Relaxed structures from a DFT study of an O vacancy near the interface of amorphous Al2O3 on β-Ga2O3(-201)

They can include metastable forms and reference structures, such as a clean host or a free molecule. Learned potentials proposed many of the starting structures, and made any amorphous part.

A reaction's end (Al48Ga60H2O161), relaxed in r2SCAN:
271
Lattice="10.5862 0 0 0.3246 10.5813 0 0 0 25.3893" pbc="T T T"
Al 0.45 9.937 0.031
Ga 5.96 8.67 0.115
Ga 3.668 6.651 0.224
Ga 7.818 0.136 0.418
Ga 9.868 2.244 0.355
Ga 1.681 4.223 0.477
O 3.37 4.849 0.841
O 5.44 6.933 0.785
O 7.595 9.066 1.032
O 0.965 2.664 1.113
O 0.388 5.511 1.083
O 4.755 9.946 1.106
O 9.58 0.46 1.183
O 3.873 1.904 1.249
O 6.201 4.013 1.163
O 8.382 6.133 1.167
O 6.644 1.421 1.272
O 2.604 7.688 1.292
O 10.481 8.487 1.313
O 1.84 10.426 1.322
O 8.804 3.381 1.409
Ga 6.451 5.877 2.023
Ga 4.337 3.752 2.096
Ga 2.072 1.591 2.241
Ga 8.684 8.018 2.184
Ga 3.209 9.27 2.171
Ga 1.034 7.183 2.254
Ga 5.066 0.783 2.423
Ga 7.266 2.889 2.484
Ga 9.379 4.94 2.479
Ga 10.837 10.104 2.634
O 4.938 5.301 3.135
O 2.759 3.202 3.173
O 7.117 7.352 3.158
O 3.314 0.376 3.304
O 5.502 2.519 3.339
O 9.891 6.71 3.263
O 7.664 4.63 3.36
O 2.07 6.023 3.432
O 4.285 8.18 3.42
O 1.485 8.825 3.413
O 0.624 1.065 3.499
O 9.253 9.438 3.457
O 6.452 10.246 3.514
O 8.324 1.758 3.601
O 10.518 3.923 3.575
Ga 3.782 6.488 3.96
Ga 5.985 8.526 4.019
Ga 1.656 4.351 4.077
Ga 7.791 0.093 4.159
Ga 10.007 2.257 4.154
Ga 9.754 6.88 5.134
Ga 3.194 0.519 5.161
Ga 5.379 2.645 5.198
Ga 7.561 4.766 5.209
Ga 1.382 8.952 5.254
O 4.897 0.955 5.72
O 9.266 5.204 5.731
O 0.85 7.275 5.743
O 7.077 3.078 5.753
O 3.069 9.428 5.753
O 4.224 3.841 5.94
O 1.494 4.485 5.939
O 6.41 5.961 5.944
O 3.668 6.602 5.867
O 8.608 8.055 5.95
O 5.864 8.705 5.901
O 7.688 0.256 5.999
O 2.063 1.715 5.965
O 9.872 2.387 6.001
O 10.794 10.165 5.984
Ga 4.856 5.38 6.944
Ga 4.103 8.348 6.942
Ga 0.506 1.133 6.989
Ga 8.109 2.025 7.015
Ga 2.683 3.25 6.977
Ga 10.292 4.141 6.988
Ga 1.903 6.23 6.956
Ga 7.055 7.486 6.961
Ga 9.235 9.587 6.989
Ga 6.259 10.479 6.975
O 9.32 0.775 8.006
O 6.551 1.44 8.008
O 0.923 2.9 7.994
O 8.736 3.568 8.016
O 3.111 5.021 7.984
O 0.354 5.657 8.007
O 5.283 7.121 7.976
O 2.531 7.776 7.956
O 7.463 9.226 7.992
O 4.721 9.887 7.979
O 1.548 0.063 8.214
O 3.729 2.189 8.205
O 5.897 4.318 8.208
O 8.089 6.421 8.213
O 10.274 8.521 8.219
Ga 3.247 0.504 8.76
Ga 5.41 2.644 8.789
Ga 7.581 4.758 8.803
Ga 9.782 6.846 8.791
Ga 1.388 8.96 8.769
Ga 5.179 7.252 9.843
Ga 9.198 0.914 9.863
Ga 0.793 3.048 9.853
Ga 2.986 5.154 9.852
Ga 7.354 9.362 9.854
O 0.312 1.36 10.402
O 2.497 3.471 10.4
O 4.678 5.585 10.43
O 6.87 7.683 10.422
O 9.044 9.81 10.416
O 3.133 0.641 10.618
O 8.037 2.114 10.629
O 10.214 4.243 10.619
O 1.831 6.344 10.649
O 4.009 8.446 10.597
O 1.261 9.097 10.626
O 6.194 10.57 10.61
O 5.302 2.774 10.652
O 7.476 4.892 10.669
O 9.669 6.992 10.656
Ga 1.359 0.283 11.617
Ga 6.486 1.527 11.646
Ga 2.465 7.877 11.647
Ga 4.65 9.978 11.619
Ga 3.541 2.41 11.653
Ga 8.669 3.659 11.655
Ga 5.706 4.529 11.703
Ga 0.26 5.769 11.671
Ga 7.896 6.63 11.71
Ga 10.091 8.74 11.661
O 1.994 1.809 12.626
O 2.888 9.619 12.65
O 10.711 10.292 12.627
O 4.746 1.176 12.708
O 6.933 3.302 12.742
O 4.137 3.956 12.665
O 6.334 6.061 12.702
O 8.536 8.172 12.666
O 7.519 0.449 12.844
O 9.713 2.579 12.82
O 1.297 4.68 12.83
O 9.124 5.417 12.772
O 0.697 7.543 12.765
O 5.681 8.899 12.833
O 3.477 6.853 12.927
Ga 9.22 0.904 13.353
Ga 0.824 3 13.371
Ga 2.964 5.162 13.419
Ga 7.367 9.347 13.406
Ga 5.174 7.252 13.483
Al 2.809 9.752 14.415
Al 4.681 1.226 14.509
Al 6.896 3.406 14.54
Al 9.157 5.494 14.6
Al 0.579 7.662 14.577
O 4.465 10.168 14.932
O 6.305 1.779 15.019
O 1.307 0.254 15.132
O 8.563 3.87 15.079
O 0.207 5.998 15.095
O 2.185 8.254 15.128
O 9.075 0.986 15.192
O 0.738 2.902 15.189
O 2.883 5.08 15.227
O 7.273 9.482 15.249
O 3.529 2.329 15.327
O 5.698 4.555 15.265
O 5.354 7.356 15.32
O 8.049 6.666 15.358
O 10.007 8.777 15.374
Al 1.866 1.73 15.989
Al 6.485 6.098 16.039
Al 7.329 0.653 16.091
Al 4.038 3.93 16.06
Al 5.576 9.04 16.147
Al 9.668 2.764 16.234
Al 10.524 10.368 16.158
Al 1.377 5.201 16.42
Al 8.506 8.295 16.43
Al 2.367 8.334 16.929
O 5.668 0.097 17.064
O 0.119 1.384 17.11
O 7.973 2.266 17.114
O 10.548 4.186 17.146
O 3.975 9.044 17.237
O 8.72 10.192 17.229
O 1.556 6.816 17.321
O 6.75 7.987 17.308
O 2.637 4.197 17.385
O 1.063 9.473 17.444
O 2.628 1.04 17.523
O 7.061 5.125 17.457
O 5.011 3.512 17.629
O 9.378 7.269 17.711
Al 4.104 0.123 17.906
Al 6.771 3.303 17.98
Al 1.098 0.45 18.272
Al 8.401 5.893 18.37
Al 3.737 4.105 18.715
Al 0.407 7.486 18.697
Al 7.738 0.506 18.801
Al 10.246 4.293 18.896
O 6.48 1.834 19.116
Al 6.644 8.197 19.092
H 7.784 4.03 19.476
O 0.437 5.823 19.574
O 2.153 8.016 19.609
O 4.303 0.398 19.668
O 4.143 5.534 19.662
O 7.512 6.745 19.687
O 4.944 8.293 19.697
O 7.535 9.583 19.683
H 7.075 3.868 19.799
O 1.121 0.24 19.949
O 9.065 0.713 19.896
O 0.403 2.957 19.868
O 10.322 8.618 19.934
O 3.42 2.916 19.981
Al 3.596 7.162 20.091
Al 5.111 2.008 20.294
Al 1.882 3.091 20.83
Al 4.403 9.655 20.787
Al 10.465 1.325 20.876
Al 1.234 9.167 20.857
Al 9.045 9.61 20.858
O 5.71 3.667 21.001
Al 0.378 5.844 21.317
Al 4.991 5.289 21.359
Al 7.997 6.497 21.37
O 1.672 4.655 21.733
O 9.26 5.244 21.808
O 4.075 6.862 21.788
O 2.906 9.453 21.781
O 8.639 8.034 21.916
O 10.579 10.273 21.915
O 5.344 1.441 21.993
O 1.535 1.845 21.966
O 6.406 6.222 22.041
O 0.924 7.35 22.023
O 5.543 9.287 22.074
O 9.455 2.223 22.235
O 8.121 10.546 22.32
Al 6.137 0.045 22.749
Al 5.574 3.111 22.787
O 4.295 4.43 22.828
Al 5.482 7.622 22.819
Al 8.883 3.755 22.898
Al 9.242 0.651 23.21
Al 2.645 4.743 23.223
O 7.176 3.694 23.482
Al 3.099 9.41 23.566
Al 1.722 1.714 23.682
Al 8.621 8.285 23.667
Al 0.98 7.375 23.752
O 6.914 7.939 23.987
O 3.042 0.53 24.114
O 2.058 3.389 24.193
O 2.19 6.133 24.245
O 9.862 7.041 24.244
O 4.265 8.151 24.185
O 1.522 8.958 24.278
O 0.22 1.031 24.367
O 5.267 2.4 24.427
O 9.738 4.155 24.409
O 9.402 9.725 24.401
O 6.183 10.477 24.505
O 8.245 1.666 24.684
Al 4.477 0.956 25.159
Al 6.819 2.877 25.15
Al 9.578 5.661 25.302

A reaction's end (Al48Ga60H2O161), relaxed in r2SCAN:
271
Lattice="10.5862 0 0 0.3246 10.5813 0 0 0 25.3893" pbc="T T T"
Al 0.449 9.919 0.034
Ga 5.964 8.65 0.116
Ga 3.669 6.639 0.224
Ga 7.813 0.119 0.418
Ga 9.867 2.224 0.358
Ga 1.676 4.215 0.472
O 3.365 4.84 0.841
O 5.439 6.921 0.792
O 7.595 9.05 1.036
O 0.965 2.653 1.109
O 0.38 5.497 1.081
O 4.756 9.935 1.108
O 9.579 0.446 1.185
O 6.199 4.002 1.167
O 8.38 6.122 1.165
O 6.647 1.409 1.276
O 3.871 1.892 1.253
O 2.605 7.678 1.293
O 10.483 8.475 1.312
O 1.84 10.416 1.323
O 8.801 3.371 1.399
Ga 6.453 5.866 2.026
Ga 4.337 3.743 2.093
Ga 2.074 1.583 2.241
Ga 8.685 8.007 2.186
Ga 3.209 9.261 2.172
Ga 1.035 7.175 2.253
Ga 5.066 0.775 2.429
Ga 7.266 2.88 2.485
Ga 9.381 4.932 2.474
Ga 10.839 10.097 2.635
O 4.938 5.292 3.137
O 2.759 3.194 3.173
O 7.119 7.341 3.163
O 3.315 0.368 3.307
O 5.502 2.511 3.34
O 9.892 6.703 3.262
O 7.667 4.622 3.358
O 2.07 6.017 3.431
O 4.286 8.173 3.421
O 1.486 8.818 3.413
O 0.626 1.059 3.498
O 9.255 9.429 3.459
O 6.455 10.238 3.515
O 8.327 1.751 3.6
O 10.518 3.916 3.57
Ga 3.783 6.481 3.959
Ga 5.986 8.518 4.019
Ga 1.656 4.344 4.075
Ga 7.794 0.087 4.157
Ga 10.009 2.252 4.153
Ga 9.754 6.882 5.132
Ga 3.195 0.519 5.162
Ga 5.379 2.646 5.198
Ga 7.562 4.767 5.206
Ga 1.383 8.952 5.253
O 4.897 0.956 5.72
O 9.267 5.206 5.728
O 0.85 7.276 5.743
O 7.078 3.08 5.751
O 3.069 9.429 5.755
O 4.225 3.842 5.939
O 1.495 4.486 5.937
O 6.411 5.963 5.941
O 3.667 6.603 5.866
O 8.61 8.057 5.948
O 5.864 8.707 5.901
O 7.69 0.258 5.997
O 2.064 1.718 5.964
O 9.874 2.389 5.999
O 10.795 10.168 5.982
Ga 4.857 5.382 6.942
Ga 4.104 8.351 6.942
Ga 0.507 1.136 6.987
Ga 8.111 2.028 7.012
Ga 2.684 3.253 6.975
Ga 10.294 4.144 6.985
Ga 1.905 6.233 6.955
Ga 7.056 7.489 6.959
Ga 9.236 9.59 6.987
Ga 6.26 10.482 6.974
O 9.323 0.781 8.003
O 6.553 1.445 8.006
O 0.925 2.903 7.992
O 8.737 3.572 8.013
O 3.112 5.025 7.983
O 0.356 5.66 8.004
O 5.283 7.125 7.974
O 2.533 7.779 7.957
O 7.465 9.232 7.989
O 4.723 9.891 7.981
O 1.55 0.068 8.213
O 3.731 2.193 8.204
O 5.899 4.322 8.206
O 8.091 6.425 8.209
O 10.277 8.526 8.215
Ga 3.248 0.509 8.76
Ga 5.412 2.649 8.787
Ga 7.583 4.763 8.799
Ga 9.784 6.851 8.786
Ga 1.389 8.965 8.767
Ga 0.798 3.057 9.85
Ga 2.989 5.165 9.85
Ga 5.179 7.267 9.839
Ga 9.203 0.926 9.858
Ga 7.356 9.377 9.851
O 0.316 1.37 10.401
O 2.499 3.483 10.4
O 4.68 5.6 10.428
O 6.87 7.697 10.415
O 9.046 9.823 10.41
O 5.872 0.008 10.604
O 3.132 0.656 10.618
O 8.044 2.128 10.622
O 5.303 2.786 10.648
O 10.222 4.253 10.614
O 1.836 6.356 10.649
O 9.674 7.003 10.649
O 4.012 8.459 10.602
O 1.261 9.109 10.625
O 7.479 4.904 10.664
Ga 1.359 0.299 11.621
Ga 6.492 1.543 11.642
Ga 8.677 3.67 11.648
Ga 2.462 7.894 11.647
Ga 4.651 10 11.616
Ga 3.542 2.425 11.654
Ga 5.711 4.542 11.698
Ga 0.266 5.779 11.666
Ga 7.901 6.646 11.698
Ga 10.093 8.756 11.654
O 1.995 1.825 12.634
O 10.712 10.305 12.631
O 4.746 1.191 12.706
O 6.938 3.309 12.727
O 4.137 3.973 12.658
O 6.336 6.082 12.692
O 8.537 8.192 12.65
O 2.884 9.635 12.651
O 7.528 0.468 12.841
O 9.726 2.593 12.82
O 1.303 4.696 12.839
O 9.131 5.428 12.753
O 0.696 7.559 12.763
O 5.691 8.929 12.823
O 3.473 6.87 12.93
Ga 9.226 0.922 13.358
Ga 0.83 3.017 13.389
Ga 2.973 5.176 13.423
Ga 7.377 9.366 13.407
Ga 5.172 7.285 13.453
Al 2.799 9.777 14.418
Al 4.678 1.234 14.509
Al 6.896 3.406 14.524
Al 9.16 5.512 14.574
Al 0.573 7.686 14.572
O 4.458 10.177 14.926
O 6.302 1.789 15.012
O 8.562 3.886 15.046
O 1.299 0.282 15.142
O 0.209 6.013 15.082
O 2.178 8.275 15.127
O 9.082 1.026 15.201
O 0.74 2.952 15.217
O 5.674 4.566 15.177
O 2.89 5.092 15.239
O 7.28 9.511 15.246
O 3.521 2.339 15.322
O 8.058 6.732 15.261
O 5.363 7.383 15.295
O 10.009 8.801 15.38
Al 6.497 6.092 15.891
Al 1.862 1.754 16.009
Al 4.055 3.934 16.037
Al 7.311 0.69 16.12
Al 5.581 9.059 16.145
Al 9.62 2.764 16.221
Al 10.513 10.391 16.173
Al 1.367 5.208 16.382
Al 8.495 8.316 16.41
Al 2.37 8.341 16.927
O 5.653 0.116 17.046
O 0.125 1.41 17.129
O 7.963 2.296 17.127
O 10.454 4.247 17.138
O 3.977 9.049 17.238
O 8.729 10.215 17.233
O 7.142 5.177 17.253
O 1.55 6.817 17.309
O 6.776 8.047 17.313
O 2.562 4.171 17.407
O 2.628 1.044 17.53
O 1.059 9.475 17.451
O 5.008 3.566 17.583
O 9.38 7.223 17.689
Al 4.107 0.131 17.918
Al 6.774 3.355 18.085
Al 1.102 0.452 18.282
Al 8.286 5.945 18.306
Al 3.736 4.093 18.695
Al 0.407 7.495 18.679
Al 7.748 0.523 18.823
Al 10.494 4.264 18.867
O 6.461 1.781 19.117
H 8.939 4.633 19.09
Al 6.645 8.229 19.093
H 7.155 4.17 19.385
O 0.407 5.824 19.568
O 2.152 7.986 19.611
O 4.295 0.38 19.68
O 4.127 5.511 19.664
O 7.539 6.778 19.673
O 4.949 8.28 19.701
O 7.549 9.592 19.698
O 9.092 0.706 19.903
O 0.471 2.932 19.855
O 10.323 8.604 19.929
O 1.134 0.217 19.957
O 3.438 2.894 19.96
Al 3.607 7.143 20.095
Al 5.143 1.997 20.317
Al 4.407 9.643 20.797
Al 10.487 1.288 20.899
Al 1.935 3.058 20.851
Al 1.242 9.139 20.86
Al 9.05 9.595 20.863
O 5.681 3.617 21.061
Al 0.376 5.83 21.324
Al 5.002 5.246 21.356
Al 7.993 6.476 21.358
O 1.679 4.639 21.722
O 9.262 5.222 21.777
O 4.079 6.835 21.789
O 2.908 9.428 21.787
O 8.642 8.011 21.913
O 10.587 10.246 21.922
O 5.329 1.397 22.017
O 1.548 1.818 21.976
O 6.409 6.202 22.027
O 0.924 7.334 22.021
O 5.548 9.255 22.08
O 9.473 2.203 22.236
O 8.127 10.524 22.325
Al 6.141 0.015 22.755
Al 5.56 3.087 22.806
Al 5.48 7.59 22.817
Al 8.873 3.734 22.885
O 4.298 4.436 22.868
Al 9.243 0.634 23.219
Al 2.644 4.74 23.226
O 7.176 3.673 23.494
Al 3.1 9.39 23.572
Al 1.727 1.697 23.697
Al 8.617 8.268 23.663
Al 0.973 7.363 23.753
O 6.913 7.913 23.988
O 3.044 0.509 24.123
O 2.051 3.378 24.188
O 2.174 6.12 24.25
O 9.858 7.026 24.239
O 4.263 8.127 24.19
O 1.521 8.942 24.28
O 0.221 1.012 24.37
O 5.268 2.378 24.445
O 9.735 4.149 24.391
O 9.402 9.704 24.404
O 6.192 10.453 24.514
O 8.25 1.645 24.684
Al 4.481 0.932 25.169
Al 6.824 2.864 25.156
Al 9.57 5.644 25.296

A reaction's end (Al48Ga60H2O161), relaxed in r2SCAN:
271
Lattice="10.5862 0 0 0.3246 10.5813 0 0 0 25.3893" pbc="T T T"
Al 0.449 9.931 0.035
Ga 5.963 8.682 0.129
Ga 3.676 6.651 0.237
Ga 7.816 0.152 0.412
Ga 9.871 2.239 0.366
Ga 1.685 4.23 0.47
O 3.383 4.849 0.792
O 5.448 6.94 0.758
O 7.614 9.068 0.997
O 0.984 2.651 1.061
O 6.198 4.026 1.149
O 0.407 5.521 1.052
O 8.389 6.139 1.143
O 4.766 9.959 1.079
O 9.578 0.467 1.164
O 6.65 1.446 1.232
O 3.884 1.913 1.228
O 2.598 7.708 1.254
O 10.486 8.498 1.283
O 1.841 10.431 1.296
O 8.786 3.396 1.359
Ga 6.452 5.885 2.017
Ga 4.341 3.762 2.084
Ga 2.076 1.598 2.234
Ga 1.039 7.192 2.242
Ga 8.687 8.026 2.181
Ga 3.208 9.276 2.165
Ga 5.061 0.794 2.426
Ga 7.265 2.902 2.484
Ga 9.372 4.954 2.473
Ga 10.84 10.113 2.632
O 2.752 3.219 3.129
O 4.934 5.312 3.107
O 7.115 7.364 3.128
O 9.896 6.72 3.24
O 3.313 0.38 3.285
O 5.505 2.522 3.323
O 7.665 4.637 3.344
O 2.078 6.03 3.403
O 4.289 8.183 3.392
O 1.492 8.831 3.391
O 9.253 9.449 3.433
O 0.625 1.08 3.47
O 10.523 3.923 3.534
O 6.461 10.248 3.482
O 8.332 1.762 3.571
Ga 3.786 6.494 3.962
Ga 5.985 8.53 4.015
Ga 1.657 4.362 4.066
Ga 7.792 0.102 4.154
Ga 10.009 2.267 4.152
Ga 9.758 6.88 5.124
Ga 3.198 0.517 5.153
Ga 5.382 2.645 5.192
Ga 7.564 4.767 5.204
Ga 1.388 8.948 5.241
O 4.902 0.953 5.709
O 7.082 3.078 5.744
O 9.273 5.201 5.717
O 0.856 7.273 5.733
O 3.074 9.426 5.744
O 2.064 1.716 5.949
O 4.224 3.843 5.925
O 1.492 4.487 5.928
O 6.409 5.963 5.929
O 3.667 6.606 5.863
O 8.608 8.056 5.931
O 5.862 8.71 5.895
O 7.688 0.262 5.991
O 9.873 2.391 5.994
O 10.796 10.166 5.96
Ga 4.857 5.38 6.93
Ga 7.058 7.486 6.943
Ga 4.104 8.348 6.944
Ga 0.509 1.13 6.968
Ga 8.108 2.026 7.014
Ga 2.684 3.25 6.959
Ga 10.294 4.142 6.986
Ga 1.905 6.23 6.955
Ga 9.239 9.584 6.966
Ga 6.257 10.481 6.974
O 9.326 0.767 7.992
O 6.551 1.44 8.017
O 0.93 2.895 7.99
O 8.742 3.565 8.024
O 3.115 5.015 7.984
O 0.36 5.653 8.013
O 5.287 7.116 7.975
O 2.537 7.771 7.965
O 7.468 9.222 7.981
O 4.722 9.885 7.99
O 1.536 0.071 8.221
O 3.716 2.202 8.219
O 5.886 4.331 8.224
O 8.08 6.432 8.222
O 10.264 8.531 8.227
Ga 3.241 0.507 8.751
Ga 5.403 2.65 8.787
Ga 7.581 4.761 8.796
Ga 9.783 6.846 8.782
Ga 1.386 8.958 8.759
Ga 9.214 0.891 9.835
Ga 0.811 3.036 9.839
Ga 2.993 5.144 9.842
Ga 5.188 7.23 9.833
Ga 7.361 9.341 9.83
O 0.307 1.363 10.437
O 2.494 3.478 10.464
O 4.667 5.583 10.494
O 6.862 7.682 10.468
O 9.032 9.81 10.455
O 3.125 0.638 10.63
O 8.062 2.084 10.644
O 4.024 8.407 10.644
O 1.262 9.086 10.633
O 6.205 10.545 10.624
O 5.29 2.779 10.677
O 10.246 4.224 10.657
O 7.484 4.884 10.685
O 1.848 6.317 10.695
O 9.673 6.98 10.668
Ga 1.363 0.273 11.604
Ga 6.496 1.505 11.605
Ga 8.692 3.634 11.622
Ga 10.099 8.723 11.642
Ga 4.649 9.962 11.592
Ga 3.537 2.405 11.671
Ga 5.708 4.516 11.713
Ga 0.276 5.752 11.674
Ga 7.912 6.611 11.701
Ga 2.466 7.859 11.65
O 4.747 1.155 12.697
O 2.003 1.786 12.696
O 6.952 3.264 12.715
O 8.562 8.139 12.716
O 2.882 9.608 12.653
O 10.73 10.261 12.662
O 4.16 3.93 12.804
O 9.136 5.407 12.792
O 6.36 6.034 12.764
O 0.701 7.534 12.77
O 7.495 0.459 12.905
O 9.712 2.587 12.879
O 1.288 4.696 12.939
O 5.661 8.917 12.892
O 3.445 6.854 13.043
Ga 9.228 0.886 13.321
Ga 0.829 2.991 13.409
Ga 7.376 9.327 13.376
Ga 2.957 5.153 13.495
Ga 5.179 7.243 13.461
Al 2.761 9.768 14.388
Al 4.67 1.195 14.453
Al 6.972 3.334 14.462
Al 0.561 7.693 14.541
Al 9.163 5.481 14.583
O 4.42 10.168 14.943
O 6.266 1.774 15.045
O 1.28 0.288 15.14
O 8.565 3.858 15.078
O 0.2 6.027 15.11
O 2.153 8.282 15.139
O 9.07 1.008 15.194
O 5.805 4.513 15.221
O 3.533 2.294 15.313
O 0.764 3.008 15.292
O 10.01 8.828 15.345
O 7.249 9.439 15.279
O 2.901 4.99 15.432
O 8.077 6.628 15.44
O 5.37 7.348 15.368
Al 4.222 3.86 15.814
Al 1.858 1.74 15.994
Al 6.48 6.057 15.97
Al 7.328 0.636 16.064
Al 5.481 9.083 16.068
Al 10.55 10.41 16.13
Al 9.606 2.774 16.248
Al 1.283 5.247 16.395
Al 8.542 8.397 16.376
Al 2.332 8.351 16.927
O 5.652 0.035 17.086
O 0.101 1.426 17.134
O 7.907 2.238 17.091
O 10.209 4.275 17.202
O 3.954 9.037 17.241
O 8.712 10.201 17.219
O 1.514 6.838 17.321
O 1.054 9.512 17.436
O 2.617 1.065 17.534
O 4.821 3.634 17.516
O 7.092 5.056 17.517
O 6.906 7.795 17.462
O 9.447 7.356 17.653
Al 6.647 3.291 17.849
Al 4.081 0.115 17.932
O 2.07 4.303 17.905
Al 8.077 6.4 18.111
Al 1.073 0.472 18.293
Al 0.454 4.211 18.721
Al 3.624 4.185 18.72
Al 0.385 7.5 18.714
Al 7.767 0.579 18.771
O 6.459 1.96 19.058
Al 6.611 8.289 19.204
O 0.178 5.785 19.544
O 4.162 5.59 19.62
O 2.093 7.95 19.616
O 4.324 0.45 19.672
H 8.543 3.276 19.658
H 8.432 4.013 19.69
O 7.552 6.8 19.73
O 4.905 8.362 19.704
O 7.531 9.679 19.683
O 9.104 0.787 19.853
O 0.561 2.889 19.857
O 10.289 8.64 19.927
O 1.15 0.201 19.957
O 3.488 2.963 19.991
Al 3.586 7.196 20.116
Al 5.15 2.098 20.301
Al 4.389 9.733 20.821
Al 10.517 1.31 20.901
Al 1.983 3.047 20.908
Al 1.21 9.138 20.881
Al 9.042 9.655 20.882
O 5.82 3.731 20.958
Al 5.028 5.308 21.331
Al 0.327 5.817 21.308
Al 8.009 6.525 21.425
O 1.676 4.663 21.68
O 9.236 5.25 21.808
O 4.084 6.867 21.78
O 2.9 9.438 21.779
O 8.63 8.079 21.933
O 10.576 10.28 21.897
O 5.37 1.487 21.966
O 1.583 1.795 21.993
O 6.403 6.267 22.036
O 0.89 7.338 21.985
O 5.567 9.323 22.051
O 9.503 2.243 22.211
O 7.808 0.039 22.275
Al 6.156 0.087 22.743
O 4.282 4.407 22.741
Al 5.613 3.147 22.779
Al 5.478 7.659 22.832
Al 8.895 3.752 22.907
Al 9.246 0.68 23.226
Al 2.653 4.77 23.201
O 7.195 3.723 23.481
Al 3.093 9.422 23.584
Al 1.739 1.72 23.728
Al 0.974 7.378 23.729
Al 8.618 8.288 23.703
O 6.908 7.956 23.98
O 3.064 0.538 24.11
O 2.064 3.413 24.157
O 2.2 6.16 24.192
O 9.859 7.04 24.221
O 4.269 8.18 24.162
O 1.504 8.967 24.24
O 0.224 1.027 24.35
O 5.287 2.418 24.401
O 9.772 4.174 24.378
O 9.4 9.74 24.373
O 6.208 10.499 24.484
O 8.263 1.676 24.645
Al 4.507 0.969 25.16
Al 6.833 2.89 25.166
Al 9.589 5.659 25.296
